Relaxed structures from a DFT study of an O vacancy in a stack of monoclinic HfO2(010) between Mo(110) electrodes with 5.6 more O per nm²

They can include metastable forms and reference structures, such as a clean host or a free molecule. Learned potentials proposed many of the starting structures, and made any amorphous part.

A periodic cell (Hf56Mo75O123, net moment 1 μB), relaxed in r2SCAN:
254
Lattice="10.59 0 0 -1.6816 10.0883 0 -0.1836 -0.7258 30.254" pbc="T T T"
Mo 4.961 2.481 0.045
Mo 7.852 5.642 0.007
Mo 7.547 0.489 0.105
Mo 7.619 3.085 0.086
Mo -0.225 3.836 0.119
Mo -0.074 6.458 0.066
Mo 8.096 8.354 0.079
Mo 0.171 9.118 0.113
Mo 6.159 1.384 2.142
Mo 3.737 3.436 2.135
Mo 3.978 6.122 2.119
Mo 4.21 8.787 2.112
Mo 0.756 0.045 2.167
Mo 3.461 0.719 2.161
Mo 8.941 2.093 2.237
Mo 1.007 2.714 2.17
Mo 6.431 4.105 2.237
Mo 9.117 4.775 2.24
Mo 1.279 5.446 2.216
Mo 6.647 6.78 2.211
Mo -1.196 7.418 2.222
Mo 1.511 8.101 2.202
Mo 6.97 9.492 2.153
Mo 7.398 0.407 4.381
Mo 10.098 1.069 4.393
Mo 2.239 1.75 4.378
Mo 4.931 2.417 4.367
Mo 7.649 3.097 4.383
Mo -0.213 3.768 4.429
Mo 2.501 4.458 4.381
Mo 5.179 5.105 4.399
Mo 7.912 5.778 4.428
Mo 0.036 6.446 4.433
Mo 2.759 7.139 4.397
Mo 5.462 7.796 4.387
Mo 8.18 8.472 4.426
Mo 0.29 9.134 4.415
Mo 3.011 9.81 4.363
Mo 6.19 1.384 6.515
Mo 1.052 2.768 6.54
Mo 0.76 0.035 6.646
Mo 3.485 0.746 6.588
Mo 8.905 2.063 6.605
Mo 3.719 3.441 6.638
Mo 6.393 4.09 6.559
Mo 9.16 4.771 6.622
Mo 6.664 6.779 6.62
Mo 1.511 8.138 6.624
Mo 4.236 8.814 6.606
Mo 6.947 9.449 6.62
Mo 1.262 5.464 6.665
Mo 3.955 6.131 6.658
Mo -1.211 7.426 6.684
Mo 3.044 9.846 8.641
Mo 10.192 1.292 8.671
Mo 5.017 2.374 8.717
Mo 7.58 2.946 8.683
Mo 7.851 5.627 8.729
Mo 0.235 9.189 8.736
Mo 7.382 0.383 8.833
Mo 2.236 1.734 8.783
Mo 2.41 4.299 8.824
Mo 5.27 5.101 8.83
Mo 5.442 7.788 8.839
Mo -0.2 3.896 8.859
Mo 0.066 6.539 8.932
Mo 2.69 7.242 8.883
Mo 7.991 8.434 8.909
O 9.315 0.089 9.987
O 3.55 5.444 10.066
O 9.421 5.404 10.205
O -0.963 8.118 10.27
O -0.249 2.528 10.549
O 2.129 0.24 10.638
O 2.395 2.889 10.562
O 6.524 5.275 10.618
O 4.065 7.897 10.56
O 6.8 7.866 10.593
O 5.002 2.79 10.699
O 7.754 2.938 10.69
O 1.358 7.112 10.664
O 7.007 0.361 10.951
Hf 8.794 1.408 11.526
Hf 3.659 1.461 11.486
Hf 8.069 6.442 11.499
Hf 2.925 6.445 11.731
Hf 0.299 8.661 11.89
Hf 0.974 3.422 11.962
Hf 6.339 3.642 11.971
Hf 5.467 8.729 11.974
O 2.072 9.704 12.501
O 2.628 4.68 12.642
O 7.985 4.806 12.73
O 7.194 9.78 12.7
O -1.172 7.341 12.909
O -0.41 2.236 13.054
O 2.259 2.192 13.075
O 4.892 2.283 13.125
O 6.759 7.295 13.132
O 4.118 7.365 13.116
O 7.55 2.297 13.158
O 1.492 7.344 13.188
O 0.087 4.739 13.34
O 5.31 4.809 13.385
O -0.656 9.743 13.404
O 6.296 -0.318 13.577
Hf 3.683 3.692 14.107
Hf 8.971 3.697 14.095
Hf 8.16 8.695 14.069
Hf 2.866 8.765 14.16
Hf 0.148 6.437 14.529
Hf 0.968 1.339 14.551
Hf 6.269 1.434 14.581
Hf 5.466 6.471 14.586
O 9.848 0.329 15.238
O 4.5 0.394 15.242
O 9.02 5.407 15.23
O 3.699 5.396 15.282
O 2.395 2.812 15.609
O 7.719 2.828 15.635
O 6.893 7.863 15.624
O -0.23 2.784 15.656
O 5.047 2.836 15.727
O -1.043 7.834 15.653
O 1.594 7.85 15.664
O 4.236 7.85 15.719
O 1.893 0.372 16.084
O 7.189 0.404 16.113
O 1.02 5.403 16.081
O 6.39 5.4 16.055
Hf 8.938 1.435 16.701
Hf 2.796 6.473 16.74
Hf 8.119 6.468 16.709
Hf 3.645 1.425 16.75
Hf 1.095 3.623 17.065
Hf 0.223 8.711 17.142
Hf 6.365 3.674 17.156
Hf 5.527 8.731 17.152
O 3.652 -0.325 17.826
O 8.954 -0.285 17.827
O 8.149 4.734 17.833
O 2.674 4.754 17.912
O 4.928 2.289 18.224
O -0.342 2.46 18.192
O -1.192 7.34 18.194
O 4.082 7.33 18.215
O 2.282 2.283 18.268
O 7.581 2.287 18.288
O 1.431 7.325 18.3
O 6.747 7.346 18.269
O 5.426 4.747 18.62
O 1.004 -0.305 18.655
O 6.302 -0.329 18.674
Hf 3.711 3.695 19.329
Hf 2.877 8.728 19.32
Hf 8.162 8.744 19.3
Hf 8.954 3.664 19.354
Hf 5.46 6.479 19.743
Hf 1.013 1.421 19.76
Hf 6.294 1.409 19.758
Hf 0.17 6.552 19.795
O 4.558 0.368 20.427
O 9.851 0.4 20.392
O 3.753 5.414 20.441
O 9.078 5.429 20.365
O -0.216 2.834 20.846
O 2.44 2.804 20.789
O 7.72 2.811 20.785
O 1.591 7.878 20.804
O 6.894 7.871 20.777
O 5.079 2.814 20.866
O -1.045 7.873 20.869
O 4.241 7.853 20.886
O 1.108 5.389 21.148
O 7.214 0.374 21.249
O 6.409 5.41 21.189
O 1.909 0.382 21.255
Hf 3.655 1.425 21.919
Hf 8.95 1.429 21.92
Hf 2.817 6.479 21.924
Hf 8.105 6.484 21.895
Hf 1.075 3.668 22.336
Hf 6.356 3.694 22.331
Hf 0.241 8.74 22.375
Hf 5.516 8.728 22.357
O 3.645 -0.297 23.05
O 8.952 -0.3 23.015
O 2.794 4.74 22.999
O 8.107 4.743 22.954
O -0.343 2.285 23.366
O 4.93 2.294 23.371
O 7.581 2.302 23.41
O 1.444 7.329 23.42
O 6.742 7.327 23.418
O -1.2 7.363 23.372
O 4.083 7.352 23.419
O 2.29 2.294 23.467
O 6.274 -0.297 23.816
O 5.444 4.745 23.801
O 0.158 4.752 23.771
O 1.038 -0.297 23.862
Hf 3.706 3.685 24.49
Hf 9.014 3.705 24.459
Hf 8.201 8.755 24.489
Hf 2.891 8.765 24.551
Hf 6.281 1.453 24.919
Hf 0.179 6.446 24.917
Hf 5.47 6.457 24.942
Hf 1.046 1.409 25.009
O 3.749 5.372 25.625
O 9.024 5.434 25.563
O 9.963 0.329 25.685
O 4.622 0.367 25.729
O 7.689 2.879 25.878
O 1.606 7.807 25.911
O 6.938 7.873 25.902
O -0.259 2.824 25.978
O 5.085 2.834 26.002
O 2.391 2.883 25.98
O -1.008 7.865 26.071
O 4.263 7.786 26.165
O 7.308 0.336 26.25
O 1.05 5.402 26.415
O 6.416 5.473 26.4
O 2.095 0.37 26.471
Hf 8.88 1.523 27.038
Hf 2.794 6.364 27.13
Hf 8.175 6.513 27.133
Hf 3.685 1.677 27.159
Hf 5.69 8.763 27.384
Hf 6.42 3.75 27.525
Hf 0.313 8.656 27.452
Hf 0.863 3.628 27.604
O 8.086 4.836 28.22
O 7.383 2.184 28.307
O 8.707 -0.089 28.376
O 1.992 7.803 28.426
O -0.47 2.241 28.486
O 2.163 2.351 28.505
O 4.718 3.062 28.493
O 2.134 4.953 28.538
O 6.809 7.384 28.474
O -0.867 7.201 28.611
O 3.939 0.474 28.823
O 4.215 6.064 28.817
O 1.083 -0.267 28.922
O 4.49 8.794 29.024
Mo 9.912 0.378 30.076
Mo 2.099 1.013 30.211
Mo 2.177 3.663 30.24
Mo 5.009 4.456 30.165
Mo 2.474 6.348 30.172
Mo 5.38 7.069 30.177
Mo 2.65 8.994 30.182

A periodic cell (Hf56Mo75O123), relaxed in r2SCAN:
254
Lattice="10.59 0 0 -1.6816 10.0883 0 -0.1836 -0.7258 30.254" pbc="T T T"
Mo 4.977 2.483 0.046
Mo 7.859 5.639 0.005
Mo 7.56 0.49 0.101
Mo 7.631 3.084 0.087
Mo -0.208 3.831 0.121
Mo -0.065 6.455 0.07
Mo 8.116 8.345 0.061
Mo 0.193 9.111 0.112
Mo 6.174 1.384 2.146
Mo 3.749 3.436 2.134
Mo 3.99 6.121 2.12
Mo 4.222 8.787 2.114
Mo 6.984 9.493 2.148
Mo 0.769 0.042 2.159
Mo 3.477 0.72 2.166
Mo 8.956 2.091 2.238
Mo 1.021 2.714 2.172
Mo 6.444 4.105 2.24
Mo 9.131 4.774 2.242
Mo 1.292 5.446 2.218
Mo 6.66 6.783 2.21
Mo -1.183 7.419 2.221
Mo 1.524 8.1 2.205
Mo 7.412 0.408 4.383
Mo 10.111 1.071 4.396
Mo 2.25 1.75 4.38
Mo 4.945 2.419 4.369
Mo 7.662 3.099 4.386
Mo -0.202 3.768 4.43
Mo 2.512 4.458 4.383
Mo 5.19 5.107 4.401
Mo 7.924 5.78 4.43
Mo 0.047 6.446 4.436
Mo 2.772 7.141 4.4
Mo 5.475 7.797 4.387
Mo 8.193 8.475 4.426
Mo 0.303 9.135 4.415
Mo 3.024 9.811 4.365
Mo 6.203 1.387 6.516
Mo 1.063 2.771 6.544
Mo 0.772 0.038 6.649
Mo 3.498 0.75 6.588
Mo 8.917 2.067 6.608
Mo 3.729 3.443 6.642
Mo 6.405 4.093 6.563
Mo 9.169 4.776 6.627
Mo 6.675 6.78 6.62
Mo 1.524 8.14 6.625
Mo 4.248 8.817 6.61
Mo 6.957 9.45 6.623
Mo 1.274 5.466 6.664
Mo 3.968 6.134 6.659
Mo -1.199 7.43 6.684
Mo 3.061 9.846 8.644
Mo 10.204 1.298 8.677
Mo 5.027 2.374 8.719
Mo 7.583 2.949 8.693
Mo 7.861 5.634 8.739
Mo 0.256 9.196 8.735
Mo 7.403 0.393 8.836
Mo 2.247 1.735 8.788
Mo 2.414 4.311 8.825
Mo 5.277 5.109 8.839
Mo -0.199 3.906 8.863
Mo 0.076 6.548 8.944
Mo 2.701 7.239 8.887
Mo 5.455 7.78 8.851
Mo 8.003 8.437 8.909
O 9.322 0.094 9.985
O 3.552 5.455 10.066
O 9.422 5.418 10.211
O -0.929 8.136 10.233
O -0.249 2.533 10.545
O 2.391 2.908 10.546
O 4.07 7.911 10.542
O 2.134 0.257 10.625
O 6.525 5.271 10.611
O 6.806 7.864 10.586
O 5.001 2.786 10.695
O 7.753 2.942 10.689
O 1.368 7.115 10.653
O 7.015 0.363 10.937
Hf 8.797 1.416 11.54
Hf 3.646 1.481 11.511
Hf 8.055 6.433 11.532
Hf 2.923 6.449 11.747
Hf 0.295 8.683 11.902
Hf 0.967 3.434 11.971
Hf 6.33 3.636 11.989
Hf 5.472 8.739 11.986
O 2.073 9.714 12.489
O 2.617 4.686 12.637
O 8.877 -0.304 12.694
O 7.973 4.801 12.738
O -1.175 7.361 12.885
O -0.411 2.246 13.058
O 2.251 2.194 13.05
O 4.887 2.291 13.123
O 6.762 7.304 13.125
O 4.121 7.381 13.102
O 7.547 2.294 13.155
O 1.491 7.357 13.176
O 0.075 4.751 13.323
O 5.303 4.82 13.363
O -0.647 9.763 13.404
O 6.293 -0.304 13.566
Hf 3.671 3.691 14.129
Hf 8.974 3.691 14.119
Hf 8.173 8.711 14.082
Hf 2.866 8.776 14.17
Hf 0.156 6.441 14.537
Hf 0.977 1.374 14.587
Hf 6.266 1.438 14.601
Hf 5.468 6.472 14.587
O 9.853 0.343 15.234
O 4.496 0.402 15.243
O 9.023 5.413 15.224
O 3.701 5.413 15.253
O 2.399 2.794 15.577
O 7.708 2.823 15.629
O -1.04 7.838 15.638
O 6.897 7.863 15.618
O -0.237 2.81 15.683
O 5.04 2.846 15.719
O 1.595 7.862 15.651
O 4.237 7.856 15.707
O 1.04 5.41 16.049
O 6.38 5.399 16.043
O 1.884 0.363 16.084
O 7.183 0.391 16.106
Hf 3.611 1.446 16.745
Hf 8.933 1.427 16.715
Hf 2.799 6.476 16.729
Hf 8.115 6.466 16.71
Hf 1.006 3.709 17.19
Hf 6.351 3.674 17.167
Hf 0.221 8.708 17.154
Hf 5.525 8.728 17.163
O 3.636 -0.314 17.831
O 8.949 -0.306 17.823
O 8.105 4.731 17.82
O 2.723 4.745 17.859
O 4.908 2.289 18.22
O -0.372 2.352 18.195
O -1.201 7.343 18.179
O 4.08 7.332 18.21
O 2.25 2.308 18.272
O 7.565 2.28 18.271
O 1.433 7.318 18.282
O 6.742 7.333 18.272
O 5.421 4.742 18.633
O 1 -0.311 18.659
O 6.297 -0.33 18.675
Hf 3.693 3.694 19.322
Hf 8.998 3.692 19.305
Hf 2.864 8.726 19.316
Hf 8.169 8.728 19.306
Hf 0.163 6.435 19.732
Hf 5.45 6.475 19.744
Hf 0.997 1.419 19.757
Hf 6.296 1.417 19.752
O 4.557 0.366 20.426
O 9.848 0.375 20.406
O 3.724 5.418 20.425
O 9.033 5.422 20.368
O 2.436 2.796 20.8
O 7.722 2.81 20.787
O 1.599 7.861 20.797
O 6.883 7.868 20.782
O -0.22 2.807 20.871
O 5.073 2.813 20.864
O -1.052 7.839 20.858
O 4.238 7.848 20.89
O 7.207 0.371 21.249
O 1.085 5.393 21.202
O 6.38 5.418 21.212
O 1.907 0.37 21.254
Hf 3.652 1.414 21.909
Hf 8.945 1.434 21.902
Hf 2.806 6.477 21.916
Hf 8.105 6.479 21.881
Hf 1.072 3.656 22.335
Hf 6.362 3.685 22.315
Hf 0.235 8.711 22.335
Hf 5.514 8.726 22.348
O 3.641 -0.308 23.043
O 8.941 -0.299 23.021
O 2.801 4.731 23.001
O 8.109 4.738 22.957
O -0.347 2.271 23.382
O 4.93 2.285 23.372
O 7.58 2.297 23.422
O -1.204 7.349 23.378
O 1.439 7.325 23.429
O 4.077 7.346 23.429
O 6.734 7.329 23.43
O 2.291 2.284 23.48
O 6.268 -0.305 23.824
O 0.163 4.732 23.796
O 5.45 4.73 23.817
O 1.036 -0.316 23.856
Hf 3.706 3.68 24.479
Hf 9.008 3.696 24.452
Hf 8.193 8.75 24.469
Hf 2.879 8.763 24.533
Hf 6.278 1.448 24.909
Hf 0.172 6.438 24.906
Hf 5.464 6.451 24.931
Hf 1.037 1.394 24.989
O 3.741 5.362 25.633
O 9.016 5.425 25.568
O 9.962 0.315 25.691
O 4.617 0.361 25.735
O 7.688 2.874 25.889
O 1.605 7.802 25.918
O 6.937 7.869 25.908
O -0.26 2.813 25.983
O 5.085 2.825 26.009
O 2.385 2.877 25.995
O -1.013 7.851 26.085
O 4.261 7.774 26.181
O 7.304 0.338 26.262
O 1.04 5.406 26.428
O 6.408 5.474 26.412
O 2.095 0.362 26.476
Hf 8.886 1.517 27.036
Hf 2.793 6.366 27.122
Hf 8.165 6.503 27.121
Hf 3.689 1.668 27.151
Hf 0.307 8.651 27.431
Hf 5.69 8.759 27.372
Hf 6.423 3.74 27.512
Hf 0.881 3.612 27.577
O 8.085 4.834 28.227
O 7.395 2.185 28.32
O 8.709 -0.092 28.388
O 1.978 7.799 28.445
O -0.456 2.237 28.488
O 2.171 2.344 28.517
O 4.728 3.059 28.501
O 2.146 4.943 28.536
O 6.808 7.383 28.484
O -0.882 7.204 28.647
O 3.946 0.479 28.838
O 4.218 6.065 28.828
O 1.103 -0.275 28.927
O 4.499 8.791 29.029
Mo 9.925 0.379 30.073
Mo 2.119 1.007 30.207
Mo 2.181 3.663 30.233
Mo 5.018 4.461 30.167
Mo 2.482 6.344 30.166
Mo 5.391 7.071 30.175
Mo 2.666 8.996 30.187

A periodic cell (Hf56Mo75O123), relaxed in HSE06:
254
Lattice="10.59 0 0 -1.6816 10.0883 0 -0.1836 -0.7258 30.254" pbc="T T T"
Mo 7.86 5.653 0.032
Mo 7.59 0.497 0.116
Mo 4.971 2.494 0.078
Mo 7.636 3.086 0.107
Mo -0.18 3.833 0.15
Mo -0.061 6.476 0.099
Mo 8.106 8.327 0.083
Mo 0.18 9.128 0.143
Mo 3.754 3.439 2.142
Mo 4 6.119 2.131
Mo 4.221 8.79 2.12
Mo 0.776 0.046 2.166
Mo 3.481 0.72 2.178
Mo 6.176 1.387 2.152
Mo 8.962 2.09 2.248
Mo 1.018 2.713 2.192
Mo 9.138 4.775 2.244
Mo 1.299 5.452 2.233
Mo 6.66 6.781 2.23
Mo -1.174 7.414 2.228
Mo 1.527 8.098 2.217
Mo 6.992 9.494 2.15
Mo 6.458 4.101 2.253
Mo 7.413 0.41 4.389
Mo 10.105 1.072 4.395
Mo 2.253 1.754 4.387
Mo 4.951 2.42 4.369
Mo 7.665 3.106 4.379
Mo -0.198 3.763 4.43
Mo 2.516 4.465 4.384
Mo 5.192 5.102 4.402
Mo 7.932 5.778 4.429
Mo 0.048 6.445 4.432
Mo 2.78 7.149 4.402
Mo 5.483 7.795 4.385
Mo 8.201 8.477 4.431
Mo 0.304 9.133 4.417
Mo 3.029 9.811 4.358
Mo 6.21 1.387 6.501
Mo 1.069 2.764 6.532
Mo 3.511 0.751 6.582
Mo 8.92 2.07 6.603
Mo 3.738 3.439 6.637
Mo 6.411 4.094 6.556
Mo 9.177 4.78 6.62
Mo 1.286 5.458 6.644
Mo 6.677 6.78 6.604
Mo 1.529 8.141 6.615
Mo 4.247 8.825 6.61
Mo 6.961 9.447 6.617
Mo 0.776 0.04 6.651
Mo 3.978 6.13 6.652
Mo -1.192 7.429 6.669
Mo 3.073 9.847 8.616
Mo 10.182 1.308 8.655
Mo 5.04 2.374 8.701
Mo 7.581 2.945 8.681
Mo 7.868 5.633 8.714
Mo 0.267 9.202 8.699
Mo 7.422 0.409 8.812
Mo 2.253 1.744 8.763
Mo -0.204 3.909 8.829
Mo 2.433 4.308 8.79
Mo 5.282 5.109 8.819
Mo 5.473 7.77 8.832
Mo 0.084 6.562 8.924
Mo 2.7 7.234 8.866
Mo 7.995 8.434 8.885
O 9.313 0.083 9.945
O 3.555 5.466 10.025
O 9.425 5.432 10.165
O -0.901 8.141 10.161
O -0.258 2.533 10.512
O 2.381 2.914 10.517
O 4.067 7.917 10.495
O 2.142 0.258 10.591
O 6.53 5.27 10.573
O 1.373 7.109 10.62
O 6.803 7.862 10.559
O 4.992 2.784 10.67
O 7.742 2.947 10.672
O 7.024 0.364 10.904
Hf 8.788 1.418 11.506
Hf 3.63 1.487 11.482
Hf 8.04 6.42 11.509
Hf 2.923 6.45 11.715
Hf 0.958 3.439 11.938
Hf 0.296 8.688 11.87
Hf 6.321 3.633 11.967
Hf 5.473 8.747 11.955
O 2.054 9.723 12.475
O 2.605 4.692 12.612
O 8.866 -0.3 12.673
O 7.957 4.801 12.722
O -1.183 7.371 12.846
O 2.24 2.208 13.026
O -0.418 2.256 13.033
O 4.879 2.3 13.103
O 7.538 2.301 13.137
O 6.755 7.312 13.103
O 1.484 7.364 13.15
O 4.117 7.389 13.072
O 0.061 4.751 13.302
O 5.287 4.824 13.338
O -0.659 9.765 13.375
O 6.277 -0.302 13.538
Hf 3.663 3.697 14.11
Hf 8.97 3.691 14.104
Hf 8.17 8.714 14.059
Hf 2.863 8.778 14.149
Hf 0.153 6.437 14.518
Hf 0.971 1.373 14.567
Hf 6.26 1.435 14.584
Hf 5.463 6.47 14.569
O 9.858 0.34 15.222
O 4.503 0.398 15.237
O 3.704 5.414 15.24
O 9.026 5.411 15.211
O 2.399 2.785 15.559
O 7.706 2.816 15.618
O -1.041 7.829 15.62
O 1.593 7.854 15.636
O 6.897 7.855 15.604
O -0.239 2.8 15.669
O 5.038 2.838 15.707
O 4.236 7.849 15.692
O 1.046 5.407 16.028
O 6.382 5.399 16.028
O 1.888 0.361 16.065
O 7.188 0.388 16.087
Hf 3.606 1.445 16.735
Hf 8.928 1.423 16.705
Hf 2.792 6.473 16.72
Hf 8.111 6.463 16.699
Hf 0.218 8.711 17.142
Hf 1.002 3.712 17.183
Hf 6.347 3.677 17.158
Hf 5.523 8.73 17.153
O 3.622 -0.313 17.83
O 8.937 -0.305 17.822
O 8.092 4.733 17.819
O 2.71 4.747 17.857
O 4.901 2.298 18.216
O -0.379 2.359 18.189
O 4.075 7.34 18.205
O -1.207 7.35 18.172
O 2.244 2.315 18.267
O 7.558 2.287 18.267
O 1.427 7.326 18.278
O 6.735 7.34 18.268
O 5.408 4.744 18.627
O 0.988 -0.31 18.651
O 6.284 -0.327 18.666
Hf 3.689 3.696 19.323
Hf 8.995 3.695 19.303
Hf 2.86 8.729 19.315
Hf 8.167 8.73 19.305
Hf 0.16 6.434 19.733
Hf 5.446 6.472 19.744
Hf 0.993 1.415 19.757
Hf 6.291 1.415 19.75
O 4.561 0.364 20.432
O 9.854 0.372 20.414
O 3.727 5.417 20.432
O 9.036 5.42 20.375
O 2.433 2.789 20.804
O 7.72 2.803 20.791
O 1.597 7.854 20.802
O 6.883 7.859 20.786
O -0.221 2.798 20.878
O 5.071 2.806 20.869
O -1.053 7.83 20.864
O 4.237 7.841 20.895
O 7.212 0.369 21.25
O 1.086 5.394 21.207
O 6.386 5.415 21.213
O 1.913 0.367 21.254
Hf 3.647 1.41 21.916
Hf 8.941 1.431 21.911
Hf 2.801 6.473 21.924
Hf 8.101 6.476 21.892
Hf 1.069 3.658 22.344
Hf 6.361 3.687 22.322
Hf 0.233 8.713 22.345
Hf 5.511 8.728 22.356
O 8.932 -0.3 23.035
O 2.79 4.731 23.014
O 8.1 4.738 22.975
O 3.633 -0.308 23.058
O -0.353 2.28 23.399
O 4.925 2.29 23.385
O 7.575 2.303 23.434
O 1.435 7.332 23.445
O 6.73 7.335 23.44
O -1.208 7.356 23.394
O 4.071 7.353 23.441
O 2.285 2.289 23.489
O 6.26 -0.305 23.837
O 0.155 4.733 23.812
O 5.439 4.731 23.823
O 1.028 -0.314 23.869
Hf 3.703 3.678 24.491
Hf 9.006 3.696 24.471
Hf 2.875 8.765 24.55
Hf 8.191 8.755 24.487
Hf 6.275 1.445 24.928
Hf 0.17 6.434 24.929
Hf 5.46 6.446 24.944
Hf 1.037 1.39 25.012
O 3.746 5.358 25.648
O 9.022 5.423 25.596
O 9.964 0.316 25.711
O 4.621 0.36 25.758
O 7.688 2.863 25.908
O 1.608 7.792 25.944
O 6.935 7.868 25.929
O -0.262 2.805 26.022
O 5.081 2.819 26.032
O 2.391 2.858 26.008
O -1.01 7.842 26.122
O 4.264 7.764 26.202
O 7.302 0.339 26.289
O 6.414 5.471 26.423
O 2.101 0.35 26.502
O 1.042 5.402 26.458
Hf 8.881 1.512 27.066
Hf 2.795 6.353 27.145
Hf 8.153 6.502 27.143
Hf 3.682 1.671 27.177
Hf 5.684 8.758 27.401
Hf 6.418 3.742 27.541
Hf 0.316 8.641 27.469
Hf 0.867 3.618 27.625
O 7.412 2.209 28.349
O 8.059 4.846 28.263
O 8.691 -0.093 28.418
O -0.449 2.196 28.539
O 2.168 2.351 28.541
O 4.731 3.05 28.533
O 6.802 7.389 28.508
O 2.009 7.787 28.472
O 2.163 4.933 28.56
O -0.879 7.217 28.701
O 3.917 0.488 28.897
O 4.224 6.052 28.88
O 1.123 -0.274 28.961
O 4.512 8.787 29.076
Mo 9.929 0.399 30.079
Mo 2.148 1.012 30.214
Mo 2.165 3.661 30.247
Mo 5.019 4.478 30.195
Mo 2.477 6.353 30.174
Mo 5.405 7.07 30.198
Mo 2.667 8.994 30.212
